Relaxed point defects in Ga4SnSb2S (I-42m)

Each is one defect in a periodic cell, named by the atoms that it adds and removes. Nearby atoms may have rearranged, and its site needn't be the most stable one. Unless it was free, the lattice is the bulk crystal's, which may come from another functional.

Sb in place of one Sn atom (Ga64S16Sb33Sn15, charge +1), relaxed in r2SCAN+rVV10:
128
Lattice="0 -11.9381 -11.9104 -11.9381 0 -11.9104 11.9381 0 -11.9104" pbc="T T T"
Ga 1.426 -10.514 -31.178
Sn -2.982 -8.956 -29.763
Ga -1.421 -10.517 -28.353
Ga 4.547 -10.52 -28.357
Ga 1.42 -7.39 -28.358
Sb 0.001 -8.952 -26.804
Sb -2.983 -5.971 -26.799
Ga -4.409 -10.379 -25.24
Ga 1.555 -10.382 -25.239
Ga 7.506 -10.379 -25.23
Ga -1.558 -7.53 -25.237
Ga 4.409 -7.531 -25.234
Ga 1.561 -4.43 -25.229
S -2.985 -8.953 -23.821
S 2.982 -8.955 -23.82
Sn -5.967 -5.969 -23.81
Sn 0.001 -5.979 -23.814
Sb 0.002 0.001 -23.816
Ga -7.518 -10.369 -22.414
Ga -1.562 -10.374 -22.404
Ga 4.402 -10.374 -22.402
Ga 10.348 -10.343 -22.361
Ga -4.403 -7.534 -22.403
Ga 1.563 -7.539 -22.401
Ga 7.531 -7.534 -22.396
Ga -1.562 -4.417 -22.41
Ga 4.406 -4.406 -22.397
Ga 1.593 -1.591 -22.358
Sb -8.949 -11.914 -20.85
Sb 2.985 -5.973 -20.851
Sb -2.984 -11.936 -20.848
Sb -5.967 -8.952 -20.846
Sb 0 -8.956 -20.845
Sb 5.964 -8.955 -20.846
Sb -11.916 -8.95 -20.846
Sb -2.986 -5.967 -20.848
Sb -5.967 -2.988 -20.846
Sb -0.019 -2.987 -20.844
Sb -2.987 -0.019 -20.85
Ga -4.543 -10.514 -19.282
Ga 1.427 -10.514 -19.284
Ga 7.397 -10.5 -19.282
Ga -7.397 -7.396 -19.285
Ga -1.425 -7.394 -19.286
Ga 4.541 -7.396 -19.278
Ga 10.498 -7.397 -19.284
Ga -4.543 -4.544 -19.281
Ga 1.44 -4.543 -19.282
Ga 7.396 -4.544 -19.277
Ga -1.428 -1.425 -19.269
Ga 4.54 -1.437 -19.284
S 5.969 -11.934 -17.867
Sn 2.982 -8.959 -17.864
Sn -8.948 -8.95 -17.858
Sn -2.987 -8.949 -17.868
S -5.97 -5.97 -17.867
S 0.003 -5.967 -17.865
S 5.968 -5.968 -17.864
S 11.933 -5.97 -17.866
Sn -8.946 -2.99 -17.869
Sn -2.988 -2.989 -17.858
Sn 2.984 -2.982 -17.854
S -0.001 0.001 -17.862
S 5.967 -0.003 -17.865
Ga -1.424 -10.517 -16.459
Ga -4.547 -7.389 -16.451
Ga 4.548 -10.508 -16.446
Ga 1.431 -7.39 -16.447
Ga 7.391 -7.387 -16.449
Ga -7.39 -4.55 -16.45
Ga -1.42 -4.548 -16.447
Ga 4.549 -4.549 -16.448
Ga 10.508 -4.548 -16.447
Ga -4.546 -1.418 -16.449
Ga 1.422 -1.42 -16.444
Ga 7.393 -1.43 -16.448
Sb -2.99 -11.916 -14.886
Sb 5.972 -8.952 -14.893
Sb -5.971 -8.949 -14.897
Sb -0.025 -8.946 -14.892
Sb -8.95 -5.973 -14.893
Sb -2.988 -5.968 -14.893
Sb 2.984 -5.968 -14.889
Sb -11.91 -2.992 -14.893
Sb -5.966 -2.988 -14.899
Sb -0.002 -2.984 -14.894
Sb 5.969 -2.983 -14.892
Sb -8.943 -0.026 -14.888
Sb -2.984 -0.002 -14.89
Sb 2.985 -0.001 -14.89
Ga 1.584 -10.354 -13.376
Ga 10.358 -1.587 -13.373
Ga -1.561 -7.51 -13.318
Ga 4.413 -7.527 -13.33
Ga -4.41 -4.41 -13.326
Ga 1.556 -4.408 -13.33
Ga 7.527 -4.41 -13.332
Ga -7.506 -1.564 -13.317
Ga -1.556 -1.557 -13.325
Ga 4.409 -1.561 -13.327
S -2.979 -8.96 -11.913
S 2.974 -8.96 -11.912
Sn -5.969 -5.97 -11.91
Sn 0 -5.96 -11.904
S -8.961 -2.976 -11.912
S -2.985 -2.982 -11.909
S 2.982 -2.984 -11.911
S 8.965 -2.974 -11.911
Sn -5.957 0.001 -11.904
Sn 0.001 0 -11.905
Sn 5.961 -0.003 -11.903
Ga 1.566 -7.519 -10.501
Ga -1.564 -4.4 -10.491
Ga 4.405 -4.403 -10.495
Ga -4.402 -1.565 -10.489
Ga 1.562 -1.564 -10.493
Ga 7.522 -1.567 -10.5
Sb -2.985 -5.966 -8.939
Sb 2.987 -5.968 -8.939
Sb -5.967 -2.986 -8.935
Sb 0.002 -2.986 -8.934
Sb 2.984 -0.001 -8.939
Ga 1.426 -4.545 -7.372
Ga -1.426 -1.426 -7.377
Ga 4.543 -1.425 -7.377
Sn -2.98 -2.981 -5.956
S -0.001 0.001 -5.953
Ga 1.426 -1.422 -4.551

Sb in place of one S atom (Ga64S15Sb33Sn16, charge -1), relaxed in r2SCAN+rVV10:
128
Lattice="0 -11.9381 -11.9104 -11.9381 0 -11.9104 11.9381 0 -11.9104" pbc="T T T"
Ga 1.513 -10.43 -31.274
Sb 0.006 -11.935 -29.796
Ga 4.537 -10.524 -28.363
Ga 1.43 -7.404 -28.359
Ga -1.479 -10.451 -28.274
Sb -3.014 -11.92 -26.772
Sb -0.009 -8.919 -26.77
Sb -2.984 -5.978 -26.8
Ga 1.559 -10.383 -25.25
Ga -4.429 -10.385 -25.22
Ga 7.523 -10.378 -25.238
Ga -1.549 -7.51 -25.216
Ga 4.419 -7.526 -25.237
Ga 1.559 -4.414 -25.239
S -2.983 -8.954 -23.82
S 2.988 -8.951 -23.819
Sn -5.966 -5.972 -23.818
Sn 0.003 -5.968 -23.816
Sn 0.001 0 -23.814
Ga -7.513 -10.377 -22.429
Ga -1.556 -10.379 -22.405
Ga 4.414 -10.374 -22.405
Ga 10.379 -10.372 -22.396
Ga -4.403 -7.538 -22.403
Ga 1.565 -7.529 -22.404
Ga 7.534 -7.531 -22.403
Ga -1.559 -4.422 -22.429
Ga 4.407 -4.404 -22.405
Ga 1.562 -1.562 -22.396
Sb -8.922 -11.921 -20.886
Sb -2.988 -5.967 -20.857
Sb -0.017 -3.014 -20.883
Sb -5.97 -8.952 -20.85
Sb 0.001 -8.953 -20.846
Sb 5.974 -8.955 -20.844
Sb 2.984 -5.964 -20.846
Sb 5.965 -2.984 -20.842
Ga -1.5 -1.498 -19.367
Ga -4.544 -10.511 -19.285
Ga 1.434 -10.509 -19.284
Ga 7.424 -10.507 -19.284
Ga -7.375 -7.378 -19.274
Ga -1.433 -7.393 -19.288
Ga 4.541 -7.396 -19.287
Ga 10.517 -7.413 -19.278
Ga -4.562 -4.564 -19.279
Ga 1.426 -4.524 -19.281
Ga 7.4 -4.542 -19.286
Ga 4.518 -1.43 -19.281
S 0 -11.937 -17.869
S 5.974 -11.929 -17.873
Sn -2.986 -8.953 -17.866
Sn 2.987 -8.951 -17.858
Sn -8.913 -8.921 -17.883
S -11.932 -5.969 -17.866
S -5.967 -5.967 -17.852
S -0.001 -5.967 -17.872
S 5.971 -5.968 -17.875
Sn -8.947 -2.985 -17.866
Sn -3.017 -3.014 -17.898
Sn 8.957 -2.989 -17.856
Sn 8.938 -8.93 -17.832
Sn 3.005 -3.009 -17.833
Ga -1.424 -10.517 -16.451
Ga 7.38 -7.376 -16.465
Ga 4.561 -4.565 -16.466
Ga -1.423 -4.525 -16.46
Ga -4.525 -1.413 -16.462
Ga 4.553 -10.516 -16.449
Ga -4.543 -7.39 -16.445
Ga 1.421 -7.385 -16.45
Ga 10.519 -4.555 -16.445
Ga -7.388 -4.545 -16.444
Ga 1.489 -1.482 -16.364
Ga 7.389 -1.425 -16.446
Sb -5.969 -8.956 -14.9
Sb -0.001 -8.952 -14.897
Sb 5.977 -8.951 -14.896
Sb -8.948 -5.97 -14.89
Sb -2.981 -5.962 -14.899
Sb 2.988 -5.966 -14.894
Sb -5.959 -2.977 -14.904
Sb 0.018 -3.017 -14.866
Sb 5.964 -2.992 -14.896
Sb 3.023 -0.018 -14.855
Ga 1.554 -10.382 -13.331
Ga -1.555 -7.517 -13.332
Ga 4.414 -7.527 -13.335
Ga -4.414 -4.412 -13.33
Ga 1.553 -4.432 -13.312
Ga 7.525 -4.416 -13.336
Ga -7.517 -1.556 -13.332
Ga -1.551 -1.555 -13.342
Ga 4.435 -1.56 -13.305
Ga 10.383 -1.556 -13.329
S -2.982 -8.948 -11.917
S 2.987 -8.95 -11.921
Sn -5.966 -5.968 -11.905
Sn 0.003 -5.968 -11.907
S -8.951 -2.979 -11.917
S -2.983 -2.982 -11.912
S 2.986 -2.988 -11.91
S 8.951 -2.987 -11.921
Sn -5.967 0.001 -11.907
Sn 0.005 -0.001 -11.913
Sn 5.974 -0.002 -11.906
Ga 1.562 -7.515 -10.518
Ga -1.562 -4.409 -10.495
Ga 4.408 -4.404 -10.493
Ga -4.409 -1.566 -10.494
Ga 1.562 -1.564 -10.493
Ga 7.518 -1.563 -10.517
Sb 0.021 -8.923 -8.97
Sb 8.928 -0.014 -8.978
Sb -2.978 -5.973 -8.935
Sb 2.994 -5.972 -8.943
Sb 0.002 -2.989 -8.934
Sb 5.973 -2.987 -8.941
Sb -2.984 -0.001 -8.94
Sb 2.989 0 -8.942
Ga 1.437 -4.546 -7.376
Ga -1.431 -1.432 -7.373
Ga 4.547 -1.426 -7.375
S -5.969 -0.004 -5.958
Ga 1.425 -1.423 -4.542
Sb 0.003 -2.984 -2.985
Sb -2.986 0 -2.981
Sb 2.986 -0.001 -2.984
